Relaxed point defects in HoGaO3 (P63cm)

Each is one defect in a periodic cell, named by the atoms that it adds and removes. Nearby atoms may have rearranged, and its site needn't be the most stable one. Unless it was free, the lattice is the bulk crystal's, which may come from another functional.

One O vacancy (Ga18Ho18O53, charge +2), relaxed in r2SCAN:
89
Lattice="9.0247 5.2104 0 0 10.4208 0 0 0 11.5968" pbc="T T T"
Ho 3.008 5.23 0.016
Ho 0.015 10.411 0.017
Ho 6.003 10.415 0.015
Ho 0.001 3.478 0.152
Ho 6.018 13.894 0.428
Ho 0.011 6.96 0.498
Ho 6.001 6.951 0.5
Ho 3.009 8.684 0.485
Ho 3.015 12.145 0.5
O 4.844 5.173 1.288
O 2.089 6.804 1.326
O 5.099 8.83 1.326
O 1.84 10.422 1.325
O 5.133 12.028 1.289
O 8.076 14.061 1.289
O 1.892 3.602 1.403
O 8.192 6.985 1.401
O 7.968 10.261 1.403
O 3.086 12.145 2.95
O 6.017 3.473 2.97
O 5.968 6.887 2.95
O 3.009 8.684 2.981
O 8.997 12.232 2.951
Ga 2.319 3.472 3.18
Ga 5.032 5.185 3.19
Ga 7.866 6.678 3.179
Ga 2.016 6.969 3.19
Ga 4.991 8.684 3.19
Ga 2.02 10.402 3.189
Ga 7.867 10.694 3.181
Ga 5.029 12.185 3.191
Ga 7.991 13.895 3.19
O 3.083 5.223 3.448
O 5.969 10.48 3.45
O 9 15.562 3.448
O 1.856 3.335 4.949
O 7.978 7.15 4.947
O 8.218 10.361 4.949
O 1.918 7.071 5.046
O 4.952 8.548 5.046
O 2.157 10.437 5.046
O 5.2 5.204 5.075
O 4.927 12.323 5.075
O 7.924 13.738 5.075
Ho 3.02 5.22 5.816
Ho 0.003 10.408 5.815
Ho 6.003 10.427 5.817
Ho 0.001 3.475 6.275
Ho 6.018 3.475 6.314
Ho 6.009 6.948 6.283
Ho 0.006 6.956 6.284
Ho 3.009 8.685 6.275
Ho 3.013 12.15 6.284
O 0.906 1.619 7.082
O 3.908 3.617 7.096
O 1.156 5.187 7.081
O 7.196 5.231 7.097
O 3.928 6.813 7.083
O 0.928 8.826 7.083
O 6.966 8.829 7.081
O 4.171 10.417 7.083
O 6.949 11.996 7.097
O 0.011 6.96 8.749
O 6.003 6.953 8.749
O 6.018 3.475 8.808
O 3.009 8.685 8.78
O 3.014 12.144 8.75
O 0.002 3.477 8.895
Ga 1.023 1.712 8.965
Ga 4.001 3.469 8.988
Ga 1.019 5.243 8.965
Ga 7.021 5.224 8.989
Ga 4.012 6.952 8.986
Ga 1.006 8.682 8.987
Ga 6.988 8.684 8.965
Ga 4.006 10.419 8.987
Ga 7.03 12.151 8.989
O 3.013 5.221 9.238
O 0.008 10.416 9.238
O 6.006 10.42 9.238
O 1.136 1.819 10.846
O 0.867 5.287 10.845
O 7.023 8.53 10.845
O 4.034 3.335 10.875
O 6.886 5.262 10.875
O 4.093 7.075 10.878
O 1.074 8.552 10.878
O 3.861 10.428 10.879
O 7.13 12.248 10.875

One Ho vacancy (Ga18Ho17O54, charge -3), loosely relaxed in r2SCAN:
89
Lattice="9.0247 5.2104 0 0 10.4208 0 0 0 11.5968" pbc="T T T"
Ho 2.942 5.171 0.007
Ho 9.021 5.29 0.008
Ho 6.085 10.387 0.006
Ho 3.009 8.686 0.448
Ho 2.923 1.783 0.502
Ho 6.016 3.476 0.501
Ho 0.005 6.855 0.5
Ho 6.096 7.002 0.502
O 4.874 5.238 1.298
O 2.108 6.824 1.314
O 5.071 8.838 1.314
O 1.846 10.396 1.314
O 5.062 12.026 1.297
O 8.114 14.006 1.298
O 2.245 3.648 1.379
O 8.053 6.661 1.377
O 7.752 10.547 1.38
O 6.016 3.475 2.984
O 0.053 6.961 3.029
O 5.98 6.989 3.028
O 3.008 8.685 3.006
O 2.992 12.107 3.029
O 0 3.476 3.242
Ga 1.967 3.473 3.168
Ga 5.013 5.236 3.17
Ga 2.016 6.963 3.2
Ga 8.039 6.984 3.167
Ga 4.996 8.688 3.2
Ga 2.013 10.406 3.199
Ga 8.043 10.392 3.168
Ga 4.994 12.147 3.17
Ga 8.043 13.885 3.171
O 3.018 5.264 3.486
O 0.04 10.386 3.486
O 5.964 10.406 3.487
O 1.986 3.343 5.067
O 5.177 5.213 5.056
O 7.917 7.034 5.067
O 1.93 7.108 5.093
O 4.916 8.542 5.093
O 2.18 10.41 5.092
O 8.146 10.473 5.067
O 4.932 12.303 5.056
O 7.939 13.755 5.056
Ho 3.015 5.222 5.8
Ho 0.004 10.412 5.799
Ho 6.004 10.426 5.8
Ho 0.001 3.477 6.171
Ho 6.016 3.477 6.256
Ho 6.012 6.938 6.278
Ho 3.009 8.687 6.315
Ho 3.021 12.162 6.278
Ho 9.017 12.17 6.279
O 0.92 1.612 7.071
O 3.949 3.627 7.069
O 1.154 5.205 7.073
O 7.182 5.191 7.067
O 3.918 6.805 7.097
O 0.925 8.84 7.096
O 6.951 8.821 7.071
O 4.183 10.415 7.097
O 6.919 12.031 7.068
O 0.001 3.477 8.719
O 6.017 3.477 8.735
O 6.005 6.905 8.688
O 3.054 12.172 8.689
O 8.993 12.194 8.688
O 3.009 8.687 8.761
Ga 1 1.754 8.964
Ga 4.025 3.468 8.972
Ga 0.992 5.204 8.966
Ga 7.006 5.204 8.971
Ga 4.022 6.931 8.995
Ga 0.982 8.686 8.995
Ga 7.033 8.681 8.965
Ga 4.022 10.442 8.995
Ga 7.019 12.177 8.971
O 3.05 5.177 9.186
O 8.972 5.195 9.186
O 6.027 10.479 9.186
O 1.218 1.708 10.761
O 4.104 3.324 10.841
O 6.841 5.21 10.841
O 0.921 5.415 10.764
O 6.884 8.514 10.762
O 7.105 12.317 10.841
O 4.075 7.062 10.853
O 1.068 8.575 10.853
O 3.881 10.422 10.853

One Ho vacancy (Ga18Ho17O54, charge -2, atomic moments summing to 0.8 μB), loosely relaxed in r2SCAN:
89
Lattice="9.0247 5.2104 0 0 10.4208 0 0 0 11.5968" pbc="T T T"
Ho 0.003 0.065 0
Ho 2.955 5.185 -0.001
Ho 6.067 10.391 -0.001
Ho 2.938 1.771 0.497
Ho 6.016 3.476 0.494
Ho 0.006 6.875 0.498
Ho 6.079 6.991 0.5
Ho 3.009 8.687 0.455
O 4.863 5.229 1.3
O 2.105 6.824 1.314
O 5.074 8.836 1.315
O 1.847 10.4 1.315
O 5.075 12.022 1.3
O 8.112 14.02 1.301
O 2.211 3.651 1.366
O 8.071 6.688 1.364
O 7.767 10.514 1.365
O 6.016 3.476 2.984
O 0.033 6.954 3.014
O 5.994 6.974 3.014
O 3.008 8.686 3.005
O 2.996 12.128 3.014
O 0 3.476 3.161
Ga 1.982 3.472 3.176
Ga 5.014 5.226 3.175
Ga 2.012 6.96 3.196
Ga 8.03 6.971 3.174
Ga 5.001 8.687 3.196
Ga 2.012 10.412 3.196
Ga 8.037 10.405 3.175
Ga 5.001 12.154 3.174
Ga 8.034 13.89 3.175
O 3.014 5.246 3.477
O 0.026 10.4 3.477
O 5.983 10.412 3.477
O 1.953 3.341 5.065
O 5.176 5.215 5.057
O 1.926 7.1 5.083
O 7.932 7.063 5.064
O 4.924 8.544 5.083
O 2.175 10.418 5.083
O 8.165 10.446 5.064
O 4.931 12.301 5.057
O 7.942 13.755 5.057
Ho 3.012 5.22 5.801
Ho 0.003 10.416 5.801
Ho 6.009 10.425 5.8
Ho 0 3.476 6.227
Ho 6.016 3.477 6.261
Ho 6.012 6.942 6.278
Ho 3.009 8.688 6.302
Ho 3.018 12.161 6.279
Ho 9.019 12.168 6.279
O 0.92 1.608 7.081
O 3.942 3.625 7.071
O 1.157 5.206 7.081
O 7.181 5.199 7.07
O 3.92 6.807 7.094
O 0.925 8.837 7.093
O 6.948 8.824 7.08
O 4.181 10.416 7.094
O 6.925 12.027 7.071
O 0 3.477 8.744
O 6.016 3.476 8.741
O 6.007 6.915 8.702
O 3.045 12.168 8.701
O 8.999 12.186 8.701
O 3.009 8.686 8.758
Ga 1.001 1.75 8.968
Ga 4.021 3.468 8.973
Ga 0.994 5.206 8.969
Ga 7.008 5.206 8.973
Ga 4.018 6.937 8.991
Ga 0.989 8.685 8.99
Ga 7.03 8.682 8.967
Ga 4.017 10.435 8.991
Ga 7.019 12.173 8.972
O 3.041 5.184 9.194
O 8.982 5.199 9.194
O 6.026 10.466 9.195
O 1.217 1.717 10.775
O 4.099 3.328 10.845
O 6.846 5.211 10.845
O 0.913 5.408 10.778
O 6.897 8.51 10.777
O 7.103 12.31 10.845
O 4.081 7.067 10.853
O 1.069 8.568 10.852
O 3.875 10.423 10.853

One Ga vacancy (Ga17Ho18O54, charge -3), loosely relaxed in r2SCAN:
89
Lattice="9.0247 5.2104 0 0 10.4208 0 0 0 11.5968" pbc="T T T"
Ho 0.057 10.421 0.057
Ho 6.007 3.471 0.472
Ho 6.007 6.952 0.473
Ho 9.018 8.681 0.487
Ho 9.018 12.161 0.487
Ho 2.989 8.719 0.628
Ho 2.989 12.123 0.627
O 1.855 10.42 1.153
O 2.033 3.676 1.263
O 4.834 5.211 1.287
O 2.032 6.745 1.261
O 8.08 6.833 1.27
O 5.171 8.85 1.274
O 7.857 10.421 1.288
O 5.17 11.993 1.273
O 8.08 14.01 1.271
O 3.194 2.06 2.91
O 3.198 8.356 2.908
O 6.009 3.486 2.959
O 6.01 6.934 2.959
O 9.015 8.688 2.965
O 9.016 12.153 2.966
Ga 2.027 3.487 3.179
Ga 5.019 5.211 3.183
Ga 2.028 6.932 3.178
Ga 7.988 6.935 3.189
Ga 5.016 8.648 3.181
Ga 8.028 10.422 3.182
Ga 5.014 12.193 3.181
Ga 7.987 13.907 3.189
O 6.028 10.42 3.447
O 3.022 5.209 3.452
O 8.621 5.211 3.495
O 1.905 3.37 5.077
O 5.187 5.211 5.066
O 1.906 7.051 5.076
O 7.925 7.17 5.086
O 4.977 8.542 5.082
O 8.189 10.421 5.064
O 4.977 12.3 5.082
O 7.925 13.673 5.086
O 2.147 10.42 5.249
Ho 0.042 10.421 5.687
Ho 3.017 5.21 5.808
Ho 6.021 10.42 5.786
Ho 2.985 8.726 6.213
Ho 2.984 12.116 6.213
Ho 0.004 3.474 6.287
Ho 0.005 6.947 6.287
Ho 6.032 6.952 6.295
Ho 6.031 13.89 6.295
O 0.892 1.616 7.111
O 3.938 3.625 7.107
O 1.183 5.211 7.106
O 7.203 5.21 7.101
O 3.938 6.795 7.107
O 0.892 8.804 7.11
O 6.937 8.84 7.109
O 4.219 10.422 7.112
O 6.937 12.001 7.109
O 3.003 8.694 8.749
O 3.003 12.149 8.749
O 6.023 6.954 8.761
O 9.017 8.699 8.762
O 9.017 12.143 8.762
O 6.023 13.888 8.761
Ga 1.009 1.739 8.986
Ga 4.005 3.453 8.983
Ga 0.992 5.21 8.979
Ga 7.031 5.21 8.983
Ga 4.004 6.969 8.983
Ga 1.008 8.68 8.986
Ga 7.025 8.684 8.981
Ga 4.003 10.421 8.987
Ga 7.025 12.156 8.981
O 2.998 5.211 9.241
O 6.038 10.421 9.236
O 0.009 10.421 9.265
O 1.083 1.917 10.846
O 0.814 5.211 10.835
O 6.834 5.211 10.844
O 1.084 8.504 10.845
O 7.1 8.534 10.839
O 7.1 12.308 10.839
O 4.083 3.322 10.853
O 4.083 7.099 10.853
O 3.881 10.421 10.852
Ho 2.987 5.21 11.58
Ho 6.014 10.422 11.578

One Ga vacancy (Ga17Ho18O54, charge -2, atomic moments summing to 0.8 μB), loosely relaxed in r2SCAN:
89
Lattice="9.0247 5.2104 0 0 10.4208 0 0 0 11.5968" pbc="T T T"
Ho 0.01 10.42 0.034
Ho 6.009 3.47 0.476
Ho 6.01 6.952 0.477
Ho 9.019 8.683 0.481
Ho 9.019 12.159 0.481
Ho 3.011 8.686 0.61
Ho 3.01 12.155 0.61
O 1.847 10.419 1.193
O 2.039 3.67 1.267
O 4.839 5.211 1.29
O 2.038 6.75 1.266
O 8.086 6.83 1.271
O 5.166 8.848 1.278
O 7.858 10.421 1.287
O 5.163 11.997 1.277
O 8.085 14.012 1.272
O 3.171 2.02 2.908
O 3.177 8.393 2.906
O 6.01 3.48 2.962
O 6.011 6.939 2.962
O 9.017 8.688 2.965
O 9.017 12.153 2.966
Ga 2.017 3.485 3.181
Ga 5.018 5.211 3.182
Ga 2.018 6.933 3.18
Ga 7.992 6.944 3.185
Ga 5.02 8.659 3.184
Ga 8.028 10.422 3.183
Ga 5.018 12.183 3.183
Ga 7.99 13.899 3.185
O 3.015 5.209 3.45
O 6.029 10.421 3.449
O 8.659 5.211 3.485
O 1.91 3.361 5.076
O 5.183 5.211 5.064
O 1.911 7.061 5.075
O 7.927 7.158 5.082
O 4.967 8.546 5.08
O 8.189 10.421 5.067
O 4.966 12.297 5.08
O 7.927 13.686 5.082
O 2.155 10.42 5.206
Ho 0.019 10.421 5.693
Ho 3.013 5.21 5.802
Ho 6.02 10.421 5.793
Ho 3.001 8.698 6.238
Ho 3 12.143 6.237
Ho 0.005 3.472 6.287
Ho 0.005 6.95 6.286
Ho 6.03 6.952 6.289
Ho 6.029 13.891 6.289
O 0.908 1.598 7.102
O 3.934 3.622 7.102
O 1.179 5.211 7.106
O 7.203 5.21 7.092
O 3.934 6.799 7.103
O 0.908 8.823 7.101
O 6.937 8.838 7.109
O 4.195 10.422 7.108
O 6.937 12.004 7.109
O 6.019 6.948 8.76
O 3.007 8.689 8.753
O 9.023 8.686 8.763
O 3.006 12.154 8.753
O 9.023 12.156 8.763
O 6.019 13.893 8.761
Ga 1.01 1.735 8.986
Ga 4.008 3.46 8.984
Ga 0.994 5.21 8.979
Ga 7.025 5.21 8.976
Ga 4.008 6.961 8.985
Ga 1.011 8.683 8.986
Ga 7.022 8.682 8.981
Ga 3.997 10.421 8.992
Ga 7.022 12.159 8.981
O 3.004 5.212 9.24
O 6.021 10.422 9.239
O 0.004 10.42 9.257
O 0.82 5.211 10.835
O 6.842 5.211 10.844
O 7.1 8.536 10.84
O 7.1 12.306 10.84
O 1.094 1.889 10.856
O 4.085 3.323 10.855
O 4.086 7.097 10.856
O 1.095 8.532 10.856
O 3.853 10.421 10.866
Ho 2.993 5.21 11.584
Ho 6.014 10.422 11.582

One interstitial O atom (Ga18Ho18O55, charge -2), loosely relaxed in r2SCAN:
91
Lattice="9.0247 5.2104 0 0 10.4208 0 0 0 11.5968" pbc="T T T"
Ho 0.015 10.421 0.04
Ho 6.001 10.42 0.026
Ho 9.017 8.696 0.448
Ho 9.018 12.146 0.448
Ho 2.989 1.768 0.538
Ho 6.011 3.47 0.531
Ho 6.012 6.95 0.533
Ho 2.99 8.653 0.538
O 2.037 3.701 1.222
O 2.037 6.721 1.222
O 7.909 10.421 1.233
O 4.821 5.209 1.289
O 8.121 6.826 1.285
O 5.089 8.829 1.317
O 5.089 12.011 1.318
O 8.12 14.016 1.286
O 1.867 10.42 1.352
O 2.878 1.975 2.903
O 6.039 3.508 2.944
O 6.042 6.906 2.944
O 2.879 8.446 2.904
O 0.014 3.479 2.957
O 0.013 6.939 2.958
Ga 1.962 3.546 3.166
Ga 5.052 5.209 3.189
Ga 1.963 6.875 3.167
Ga 8.005 6.933 3.194
Ga 4.934 8.829 3.212
Ga 2.227 10.421 3.233
Ga 8.152 10.419 3.188
Ga 4.93 12.019 3.212
Ga 8.004 13.907 3.194
O 3 5.209 3.441
O 8.928 5.21 3.447
O 6.357 10.413 3.443
O 4.055 10.423 3.607
O 1.903 3.372 5.089
O 5.174 5.21 5.078
O 1.903 7.048 5.089
O 7.939 7.118 5.081
O 4.985 8.449 5.077
O 2.015 10.422 5.121
O 8.301 10.421 5.121
O 4.986 12.393 5.077
O 7.938 13.725 5.081
Ho 6.023 10.421 5.701
Ho 3.008 5.21 5.804
Ho 8.978 5.211 5.788
Ho 3.004 8.689 6.224
Ho 3.005 12.152 6.225
Ho 0.004 3.482 6.31
Ho 0.004 6.94 6.31
Ho 6.018 6.953 6.305
Ho 6.017 13.888 6.307
O 0.926 1.59 7.112
O 3.919 3.607 7.109
O 1.192 5.211 7.138
O 7.182 5.21 7.134
O 3.919 6.814 7.108
O 0.926 8.831 7.112
O 6.922 8.852 7.105
O 4.174 10.421 7.058
O 6.922 11.99 7.106
O 6.014 3.473 8.775
O 6.015 6.95 8.774
O 3.016 8.696 8.76
O 9.01 8.672 8.783
O 3.016 12.147 8.759
O 9.009 12.174 8.783
Ga 1.01 1.731 8.984
Ga 4.014 3.456 8.988
Ga 0.998 5.211 8.98
Ga 7.012 5.211 9.011
Ga 4.014 6.965 8.987
Ga 1.01 8.691 8.985
Ga 7.007 8.688 8.985
Ga 4 10.421 8.979
Ga 7.007 12.155 8.985
O 3.033 5.212 9.239
O 9.019 5.212 9.263
O 5.997 10.422 9.256
O 0.83 5.211 10.808
O 1.097 1.861 10.856
O 4.103 3.311 10.859
O 6.86 5.21 10.882
O 4.104 7.11 10.859
O 7.067 8.537 10.856
O 1.097 8.561 10.856
O 3.829 10.421 10.873
O 7.067 12.304 10.856
Ho 3.006 5.211 11.563

One interstitial O atom (Ga18Ho18O55, charge -1, atomic moments summing to 0.9 μB), loosely relaxed in r2SCAN:
91
Lattice="9.0247 5.2104 0 0 10.4208 0 0 0 11.5968" pbc="T T T"
Ho 0.01 10.421 0.03
Ho 5.996 10.422 0.031
Ho 2.993 1.763 0.511
Ho 6.011 3.471 0.512
Ho 6.011 6.95 0.512
Ho 2.993 8.658 0.511
Ho 9.015 8.689 0.457
Ho 9.015 12.154 0.456
O 2.048 3.68 1.243
O 2.047 6.742 1.242
O 4.828 5.21 1.291
O 8.108 6.817 1.294
O 5.081 8.823 1.325
O 1.874 10.421 1.324
O 7.886 10.421 1.272
O 5.081 12.018 1.326
O 8.107 14.026 1.295
O 2.885 1.914 2.921
O 2.888 8.506 2.922
O 0.008 3.477 2.957
O 6.014 3.494 2.954
O 0.007 6.944 2.957
O 6.016 6.925 2.953
Ga 1.961 3.527 3.172
Ga 5.024 5.211 3.189
Ga 1.962 6.895 3.171
Ga 8.015 6.94 3.189
Ga 4.916 8.682 3.216
Ga 2.173 10.42 3.194
Ga 8.14 10.421 3.179
Ga 4.911 12.162 3.216
Ga 8.015 13.902 3.19
O 2.994 5.21 3.44
O 8.992 5.211 3.435
O 6.279 10.41 3.476
O 4.199 10.422 3.664
O 1.905 3.365 5.081
O 5.175 5.21 5.072
O 1.904 7.056 5.08
O 7.942 7.099 5.069
O 4.967 8.424 5.091
O 2.112 10.42 5.073
O 8.252 10.423 5.082
O 4.967 12.417 5.089
O 7.941 13.744 5.069
Ho 5.992 10.421 5.72
Ho 3.006 5.211 5.802
Ho 9.019 5.211 5.777
Ho 3.013 1.748 6.26
Ho 6.026 3.481 6.312
Ho 6.025 6.941 6.311
Ho 3.012 8.672 6.258
Ho 9.021 8.688 6.298
Ho 9.021 12.155 6.298
O 0.927 1.59 7.099
O 3.922 3.62 7.113
O 1.172 5.211 7.122
O 7.214 5.21 7.12
O 3.922 6.799 7.114
O 0.928 8.832 7.098
O 6.922 8.85 7.1
O 4.17 10.421 7.071
O 6.922 11.991 7.101
O 6.02 3.478 8.774
O 6.02 6.944 8.774
O 3.012 8.69 8.76
O 9.016 8.67 8.775
O 3.012 12.153 8.76
O 9.016 12.172 8.774
Ga 1.008 1.732 8.983
Ga 4.014 3.465 8.988
Ga 0.996 5.21 8.981
Ga 7.023 5.211 9
Ga 4.013 6.955 8.989
Ga 1.008 8.688 8.982
Ga 7.011 8.687 8.983
Ga 4.006 10.421 8.979
Ga 7.011 12.155 8.984
O 3.015 5.21 9.245
O 0.005 10.421 9.259
O 6.002 10.422 9.256
O 0.821 5.211 10.826
O 1.089 1.868 10.858
O 4.1 3.32 10.857
O 6.864 5.21 10.873
O 4.1 7.101 10.857
O 7.072 8.546 10.858
O 1.088 8.554 10.858
O 3.833 10.421 10.864
O 7.072 12.297 10.859
Ho 3 5.211 11.577

One interstitial Ho atom (Ga18Ho19O54, charge +3), loosely relaxed in r2SCAN:
91
Lattice="9.0247 5.2104 0 0 10.4208 0 0 0 11.5968" pbc="T T T"
Ho 6.022 10.419 0.031
Ho 3.005 1.816 0.426
Ho 0.003 3.489 0.428
Ho 6.048 3.503 0.435
Ho 6.03 6.929 0.435
Ho 2.969 8.633 0.442
Ho 9.016 12.132 0.459
O 2.05 3.668 1.246
O 4.811 5.235 1.281
O 2.053 6.751 1.262
O 8.177 6.812 1.275
O 7.87 10.396 1.302
O 8.153 14.026 1.317
O 1.906 10.537 1.4
O 5.125 11.925 1.538
O 4.991 8.854 1.577
O 3.107 2.039 2.93
O 6.087 3.739 2.908
O 6.224 6.737 2.887
O 2.647 8.637 2.89
O 0.032 3.467 2.968
O 9.001 12.125 2.971
Ga 1.434 10.025 3.102
Ga 1.967 3.554 3.164
Ga 4.948 5.321 3.171
Ga 1.941 6.886 3.175
Ga 8.158 6.942 3.161
Ho 4.034 10.394 3.222
Ga 8.129 10.4 3.213
Ga 4.905 12.86 3.179
Ga 7.955 13.775 3.2
Ga 5.699 8.386 3.283
O 2.989 5.238 3.438
O 8.754 5.138 3.512
O 6.263 10.135 3.548
O 2.228 10.458 4.785
O 4.807 8.565 4.894
O 4.943 12.15 4.881
O 5.149 5.216 5.042
O 7.909 7.129 5.031
O 1.928 3.355 5.063
O 1.904 7.081 5.071
O 8.276 10.43 5.116
O 7.898 13.694 5.071
Ho 2.99 5.216 5.815
Ho 8.971 5.213 5.852
Ho 6.109 10.403 5.883
Ho 2.989 1.746 6.274
Ho 0.02 3.473 6.29
Ho 0.015 6.948 6.311
Ho 6.001 6.927 6.317
Ho 2.983 8.665 6.295
Ho 6.019 13.893 6.311
O 4.162 10.417 7.048
O 0.943 1.558 7.07
O 3.942 3.573 7.066
O 1.181 5.206 7.131
O 7.16 5.207 7.076
O 3.931 6.84 7.091
O 6.921 8.788 7.095
O 0.932 8.874 7.078
O 6.913 12.024 7.105
O 6.032 3.496 8.771
O 6.023 6.923 8.781
O 3.005 8.695 8.777
O 9.004 8.653 8.772
O 3.02 12.156 8.766
O 9.008 12.198 8.771
Ga 1.009 1.737 8.969
Ga 4.024 3.47 8.974
Ga 0.999 5.212 8.978
Ga 7.014 5.211 8.99
Ga 4.014 6.957 8.99
Ga 1.001 8.693 8.982
Ga 7.014 8.675 8.995
Ga 4.009 10.422 8.987
Ga 7.016 12.162 8.997
O 3.052 5.21 9.228
O 8.998 5.217 9.223
O 6.011 10.419 9.233
O 1.111 1.857 10.841
O 0.828 5.22 10.814
O 4.144 3.323 10.861
O 6.874 5.214 10.888
O 4.115 7.127 10.871
O 1.084 8.571 10.868
O 7.039 8.556 10.882
O 3.865 10.42 10.906
O 7.047 12.28 10.883
Ho 0.018 0.014 11.569
Ho 2.999 5.216 11.572

One interstitial Ga atom (Ga19Ho18O54, charge +3), loosely relaxed in r2SCAN:
91
Lattice="9.0247 5.2104 0 0 10.4208 0 0 0 11.5968" pbc="T T T"
Ho 8.991 5.211 0.028
Ho 3.026 5.211 0.061
Ho 0.002 3.477 0.506
Ho 0.003 6.944 0.505
Ho 6.029 6.946 0.495
Ho 6.03 13.896 0.496
O 2.107 10.422 1.204
O 2.165 3.453 1.255
O 4.885 5.21 1.319
O 8.112 6.804 1.318
O 2.166 6.97 1.256
O 4.942 8.955 1.303
O 7.826 10.421 1.301
O 4.942 11.887 1.305
O 8.113 14.038 1.318
Ga 3.881 10.42 1.885
O 0.023 3.493 2.933
O 0.023 6.925 2.933
O 6.019 6.984 2.931
O 6.021 13.855 2.931
Ga 2.009 3.468 3.12
Ga 2.009 6.951 3.121
O 3.121 8.93 3.121
O 3.12 11.915 3.121
Ga 5.004 5.21 3.182
Ga 8.033 6.982 3.189
Ga 8.037 10.421 3.177
Ga 8.034 13.858 3.189
Ga 5.098 8.593 3.303
Ga 1.853 10.422 3.329
Ga 5.097 12.248 3.303
O 2.99 5.209 3.357
O 9.011 5.21 3.407
O 5.959 10.419 3.431
O 1.957 3.313 4.972
O 5.18 5.211 5.029
O 1.957 7.109 4.972
O 7.943 7.083 5.044
O 8.163 10.422 5.033
O 7.944 13.76 5.043
O 4.989 8.528 5.134
O 4.989 12.313 5.134
O 2.071 10.422 5.163
Ho 3.007 5.21 5.759
Ho 8.988 5.211 5.855
Ho 6.041 10.421 5.854
Ho 3.004 1.743 6.205
Ho 0.014 3.486 6.249
Ho 3.004 8.678 6.206
Ho 6.029 3.483 6.314
Ho 0.015 6.937 6.25
Ho 6.03 6.938 6.314
O 0.952 1.629 7.088
O 3.906 3.605 7.078
O 1.185 5.211 7.058
O 7.186 5.21 7.114
O 3.906 6.815 7.077
O 0.952 8.795 7.087
O 6.972 8.81 7.084
O 4.122 10.421 7.086
O 6.972 12.033 7.085
O 0.001 3.504 8.756
O 6.032 3.487 8.757
O 0.001 6.921 8.756
O 6.032 6.937 8.757
Ga 0.925 1.753 8.933
Ga 4.038 3.543 8.932
Ga 4.039 6.878 8.932
Ga 0.924 8.673 8.933
Ga 4.061 10.422 8.92
O 3.006 1.765 8.998
Ga 1.005 5.211 8.974
Ga 7.012 5.212 9.006
O 3.006 8.659 8.997
Ga 7.052 8.664 8.962
Ga 7.053 12.181 8.962
O 2.989 5.212 9.239
O 9.001 5.214 9.222
O 6.064 10.423 9.17
O 0.926 1.885 10.811
O 4.194 3.467 10.818
O 4.193 6.954 10.817
O 0.926 8.538 10.811
O 3.985 10.421 10.805
O 0.873 5.211 10.893
O 6.87 5.212 10.905
O 7.099 8.531 10.858
O 7.099 12.311 10.859
Ho 2.964 1.831 11.463
Ho 2.964 8.589 11.463
Ho 6.135 10.421 11.469

One interstitial Ga atom (Ga19Ho18O54, charge +1), loosely relaxed in r2SCAN:
91
Lattice="9.0247 5.2104 0 0 10.4208 0 0 0 11.5968" pbc="T T T"
Ho 9.011 5.227 0.034
Ho 3.011 1.763 0.405
Ho 5.988 3.482 0.403
Ho 6.006 6.952 0.466
Ho 2.996 8.71 0.48
Ho 9.02 8.693 0.466
Ho 9.004 12.178 0.479
O 5.137 11.939 0.936
O 2.099 3.642 1.235
O 4.817 5.211 1.232
O 2.072 6.828 1.271
O 8.073 6.852 1.306
O 1.872 10.453 1.301
O 8.055 14.022 1.301
O 5.15 9.055 1.373
O 7.629 10.485 1.375
Ga 5.872 10.671 2.302
O 3.014 1.832 2.921
O 0.126 3.458 2.912
O 5.925 3.514 2.921
O 5.96 6.827 2.912
O 0.023 6.899 2.942
O 3.035 8.638 2.942
Ga 2.045 3.495 3.153
Ga 4.971 5.184 3.153
Ga 1.996 6.958 3.172
Ga 8.003 6.972 3.18
Ga 2.024 10.443 3.174
Ga 7.989 13.887 3.174
Ga 4.966 8.392 3.305
Ga 8.293 10.312 3.304
O 2.996 5.227 3.414
Ga 4.882 12.382 3.415
O 9.022 15.627 3.397
O 6.564 9.462 3.633
O 1.915 7.1 5.047
O 7.933 7.098 5.026
O 2.175 10.451 5.025
O 7.907 13.758 5.025
O 1.946 3.341 5.051
O 5.153 5.193 5.052
O 4.814 8.471 5.144
O 8.3 10.484 5.142
O 4.916 12.322 5.237
Ho 2.997 5.225 5.799
Ho 9.013 5.224 5.755
Ho 6.045 10.367 5.775
Ho 2.982 1.75 6.331
Ho 0.027 3.479 6.29
Ho 6.014 3.499 6.331
Ho 5.995 6.922 6.29
Ho 0.021 6.979 6.307
Ho 2.963 8.68 6.307
O 6.95 8.798 7.038
O 0.887 1.581 7.096
O 3.906 3.652 7.121
O 1.182 5.217 7.115
O 7.207 5.229 7.096
O 3.912 6.793 7.116
O 0.879 8.89 7.096
O 4.153 10.407 7.054
O 6.956 12.025 7.055
O 0.033 6.978 8.745
O 2.962 8.67 8.744
O 2.976 1.743 8.767
O 0.001 3.478 8.754
O 6.024 3.502 8.767
O 6.01 6.946 8.754
Ga 7.044 8.636 8.913
Ga 3.941 10.406 8.9
Ga 7.064 12.208 8.902
Ga 0.982 1.74 8.981
Ga 3.989 3.507 8.972
Ga 0.99 5.232 8.987
Ga 7.024 5.227 8.981
Ga 3.996 6.967 8.988
Ga 0.987 8.707 8.989
O 6.021 10.408 9.047
O 9.015 5.223 9.275
O 2.978 5.261 9.271
O 4.064 3.377 10.816
O 7.105 8.531 10.803
O 3.82 10.374 10.757
O 7.15 12.295 10.759
O 1.042 1.897 10.866
O 0.766 5.228 10.867
O 6.856 5.254 10.865
O 4.11 7.159 10.868
O 1.067 8.566 10.884
Ho 6.008 10.427 11.195
Ho 2.986 5.242 11.585
